Relaxed structures: P3121 BiPO4(0001) on P63/mmc MoTe2(0001)

2 cells of BiPO4(0001) on 8 of MoTe2(0001), with [1-210] along [11-20]; the film is strained by +2.0% and +2.0% in the plane and −0.4% along its normal. The learned potential PET-MAD placed the film on the substrate, for up to three pairs of terminations. DFT then relaxed up to 6 Å on each side of the interface, with the rest of the substrate held and the rest of the film rigid, and the same atoms of each slab alone.

The interface (18 Bi, 32 Mo, 72 O, 18 P and 64 Te atoms), relaxed in r2SCAN+rVV10:
204
Lattice="7.0916 0 0 0 12.2831 0 0 0 60.48" pbc="T T F"
Te 1.768 1.024 7.082
Te 5.314 1.024 7.082
Te 3.541 4.094 7.082
Te 7.087 4.094 7.082
Te 1.768 7.165 7.082
Te 5.314 7.165 7.082
Te 3.541 10.236 7.082
Te 7.087 10.236 7.082
Mo 3.539 2.048 8.872
Mo 7.085 2.048 8.872
Mo 1.766 5.119 8.872
Mo 5.312 5.119 8.872
Mo 3.539 8.19 8.872
Mo 7.085 8.19 8.872
Mo 1.766 11.26 8.872
Mo 5.312 11.26 8.872
Te 1.767 1.024 10.666
Te 5.313 1.024 10.666
Te 3.54 4.094 10.666
Te 7.086 4.094 10.666
Te 1.767 7.165 10.666
Te 5.313 7.165 10.666
Te 3.54 10.236 10.666
Te 7.086 10.236 10.666
Te 0 2.047 14.143
Te 3.546 2.047 14.143
Te 1.773 5.118 14.143
Te 5.319 5.118 14.143
Te 0 8.189 14.143
Te 3.546 8.189 14.143
Te 1.773 11.259 14.143
Te 5.319 11.259 14.143
Mo 1.773 1.024 15.939
Mo 5.319 1.024 15.939
Mo 0 4.094 15.939
Mo 3.546 4.094 15.939
Mo 1.773 7.165 15.939
Mo 5.319 7.165 15.939
Mo 0 10.236 15.939
Mo 3.546 10.236 15.939
Te 0 2.047 17.734
Te 3.546 2.047 17.734
Te 1.773 5.118 17.734
Te 5.319 5.118 17.734
Te 0 8.189 17.734
Te 3.546 8.189 17.734
Te 1.773 11.259 17.734
Te 5.319 11.259 17.734
Te 1.773 1.024 21.263
Te 5.319 1.024 21.263
Te 0 4.094 21.263
Te 3.546 4.094 21.263
Te 1.773 7.165 21.263
Te 5.319 7.165 21.263
Te 0 10.236 21.263
Te 3.546 10.236 21.263
Mo 0 2.047 23.058
Mo 3.546 2.047 23.058
Mo 1.773 5.118 23.058
Mo 5.319 5.118 23.058
Mo 0 8.189 23.058
Mo 3.546 8.189 23.058
Mo 1.773 11.259 23.058
Mo 5.319 11.259 23.058
Te 1.773 1.024 24.854
Te 5.319 1.024 24.854
Te 0 4.094 24.854
Te 3.546 4.094 24.854
Te 1.773 7.165 24.854
Te 5.319 7.165 24.854
Te 0 10.236 24.854
Te 3.546 10.236 24.854
Te 3.534 2.01 28.347
Te 1.766 5.082 28.319
Te 7.069 8.166 28.342
Te 5.308 11.254 28.348
Te 0.001 2.022 28.358
Te 5.314 5.089 28.353
Te 3.54 8.18 28.35
Te 1.776 11.25 28.35
Mo 5.313 1.014 30.15
Mo 0.015 4.072 30.142
Mo 3.523 4.056 30.125
Mo 1.761 7.118 30.111
Mo 5.299 7.138 30.144
Mo 7.085 10.232 30.122
Mo 1.769 1.001 30.161
Mo 3.543 10.234 30.157
Te 1.785 5.098 31.919
Te 5.298 5.058 31.907
Te 0.006 8.179 31.895
Te 3.501 8.162 31.907
Te 5.334 11.257 31.939
Te 3.539 2.025 31.96
Te 7.089 2.029 31.956
Te 1.755 11.24 31.954
O 3.668 11.529 34.522
Bi 5.527 7.202 34.687
O 4.91 9.33 34.688
O 1.782 3.85 34.833
O 0.265 5.895 34.753
P 4.241 10.524 35.445
P 0.805 4.747 35.618
O 6.762 4.014 36.352
O 5.397 11.088 36.393
Bi 3.452 3.889 36.471
O 3.199 9.987 36.491
O 4.553 6.353 36.553
O 6.368 7.951 36.632
Bi 0.318 10.36 36.557
O 0.905 0.115 36.696
O 2.692 1.877 36.712
O 1.756 5.274 36.773
P 1.768 1.027 37.584
P 5.384 7.184 37.583
O 4.531 8.122 38.426
O 0.869 1.903 38.48
O 2.586 0.162 38.582
Bi 0.327 4.091 38.629
O 6.132 6.294 38.576
O 6.7 10.205 38.606
Bi 3.943 10.324 38.596
O 3.012 4.044 38.672
O 5.358 3.372 38.843
O 1.925 9.508 38.92
P 4.117 3.666 39.691
P 0.643 9.797 39.709
O 3.722 2.433 40.519
O 0.176 8.574 40.519
O 4.319 4.81 40.719
O 0.773 10.951 40.719
Bi 2.054 0.948 40.779
O 0.795 3.249 40.816
Bi 5.6 7.09 40.779
O 4.341 9.39 40.816
O 0.16 5.616 41.023
O 3.706 11.758 41.023
P 0.564 4.374 41.843
P 4.109 10.516 41.843
O 1.826 4.65 42.682
O 5.372 10.791 42.682
Bi 3.946 3.965 42.906
O 6.57 3.99 42.862
Bi 0.4 10.107 42.906
O 3.024 10.132 42.862
O 2.61 1.701 42.964
O 6.156 7.842 42.964
O 0.86 -0.001 43.138
O 4.406 6.141 43.138
P 1.73 0.953 43.979
P 5.276 7.095 43.979
O 0.86 1.927 44.799
O 4.406 8.069 44.799
O 2.586 0.193 45.009
Bi 0.403 4.098 45.047
O 6.132 6.334 45.009
Bi 3.949 10.239 45.047
O 3.016 4.063 45.091
O 6.561 10.204 45.091
O 5.378 3.39 45.287
O 1.832 9.532 45.287
P 4.105 3.679 46.11
P 0.559 9.82 46.11
O 3.722 2.433 46.934
O 0.176 8.574 46.934
O 4.319 4.81 47.134
O 0.773 10.951 47.134
Bi 2.054 0.948 47.193
O 0.795 3.249 47.231
Bi 5.6 7.09 47.193
O 4.341 9.39 47.231
O 0.16 5.616 47.438
O 3.706 11.758 47.438
P 4.167 10.53 48.243
P 0.562 4.382 48.268
O 1.794 4.683 49.127
O 5.423 10.822 49.073
Bi 3.875 3.981 49.332
O 6.539 4 49.273
O 3.113 10.113 49.327
O 2.618 1.75 49.416
O 4.423 6.17 49.43
O 6.162 7.878 49.402
Bi 0.389 10.004 49.385
O 0.992 12.219 49.533
P 1.849 0.862 50.383
P 5.3 7.027 50.369
O 5.296 2.757 51.154
O 4.407 7.937 51.224
O 6.154 6.155 51.285
O 2.798 0.087 51.37
O 1.005 1.69 51.427
Bi 3.938 10.014 51.356
Bi 6.98 4.175 51.499
O 6.673 10.386 51.452
O 3.27 4.058 51.625
O 1.841 9.487 51.598
P 4.372 3.264 52.346
P 0.621 9.898 52.543
Bi 1.92 0.878 53.249
O 3.775 2.124 53.19
O 5.4 4.079 53.152
O 1.114 11.18 53.337
O 0.123 8.84 53.425

The strained slab of P3121 BiPO4(0001) alone (18 Bi, 72 O and 18 P atoms), relaxed in r2SCAN+rVV10:
108
Lattice="7.0916 0 0 0 12.2831 0 0 0 32" pbc="T T F"
O 3.652 11.389 6.51
O 4.716 9.101 6.682
O 1.822 3.968 6.841
O 0.286 5.986 6.782
Bi 5.44 7.089 6.758
P 4.193 10.387 7.432
P 0.825 4.825 7.637
O 6.771 4.077 8.345
O 5.41 10.882 8.345
Bi 3.406 3.859 8.495
O 3.164 9.931 8.546
O 4.523 6.329 8.598
O 6.338 7.906 8.625
Bi 0.37 10.306 8.581
O 2.579 1.878 8.718
O 0.831 0.082 8.754
O 1.756 5.31 8.827
P 1.704 1.008 9.617
P 5.374 7.173 9.619
O 0.809 1.877 10.525
O 4.529 8.117 10.454
O 2.563 0.161 10.597
Bi 0.31 4.075 10.646
O 6.124 6.285 10.604
O 6.719 10.17 10.62
Bi 3.948 10.321 10.603
O 2.975 4.023 10.712
O 5.328 3.378 10.854
O 1.944 9.492 10.976
P 4.095 3.658 11.719
P 0.649 9.782 11.742
O 3.713 2.422 12.548
O 0.167 8.564 12.548
O 4.309 4.799 12.748
O 0.763 10.941 12.748
Bi 2.045 0.938 12.808
O 0.786 3.238 12.845
Bi 5.591 7.079 12.808
O 4.332 9.38 12.845
O 0.151 5.606 13.052
O 3.697 11.748 13.052
P 0.554 4.364 13.872
P 4.1 10.505 13.872
O 1.817 4.639 14.711
O 5.363 10.781 14.711
Bi 3.937 3.955 14.935
O 6.561 3.98 14.891
Bi 0.391 10.097 14.935
O 3.015 10.121 14.891
O 2.601 1.69 14.993
O 6.147 7.832 14.993
O 4.397 6.13 15.167
O 0.851 12.272 15.167
P 1.721 0.943 16.008
P 5.267 7.084 16.008
O 0.851 1.917 16.828
O 4.397 8.059 16.828
O 2.577 0.182 17.038
O 6.123 6.324 17.038
Bi 0.394 4.087 17.076
O 3.006 4.052 17.12
Bi 3.94 10.229 17.076
O 6.552 10.194 17.12
O 5.368 3.38 17.316
O 1.822 9.521 17.316
P 4.096 3.668 18.139
P 0.55 9.81 18.139
O 3.713 2.422 18.963
O 0.167 8.564 18.963
Bi 2.045 0.938 19.223
O 4.309 4.799 19.163
Bi 5.591 7.079 19.223
O 0.763 10.941 19.163
O 0.786 3.238 19.26
O 4.332 9.38 19.26
O 0.151 5.606 19.467
O 3.697 11.748 19.467
P 0.553 4.371 20.297
P 4.158 10.519 20.272
O 5.414 10.812 21.102
O 1.785 4.673 21.156
O 6.529 3.989 21.302
O 2.609 1.74 21.445
Bi 3.866 3.97 21.361
O 6.153 7.868 21.431
Bi 0.38 9.993 21.414
O 3.104 10.103 21.356
O 4.413 6.16 21.459
O 0.983 12.209 21.562
P 1.84 0.852 22.412
P 5.291 7.016 22.398
O 5.286 2.747 23.183
O 6.145 6.145 23.314
O 4.398 7.927 23.253
O 2.788 0.076 23.399
Bi 3.929 10.004 23.386
O 0.996 1.68 23.456
Bi 6.971 4.165 23.528
O 6.664 10.376 23.481
O 1.831 9.476 23.627
O 3.261 4.048 23.654
P 4.363 3.254 24.375
P 0.612 9.888 24.572
O 3.766 2.114 25.219
O 5.391 4.068 25.181
Bi 1.911 0.868 25.279
O 1.105 11.169 25.366
O 0.114 8.83 25.454
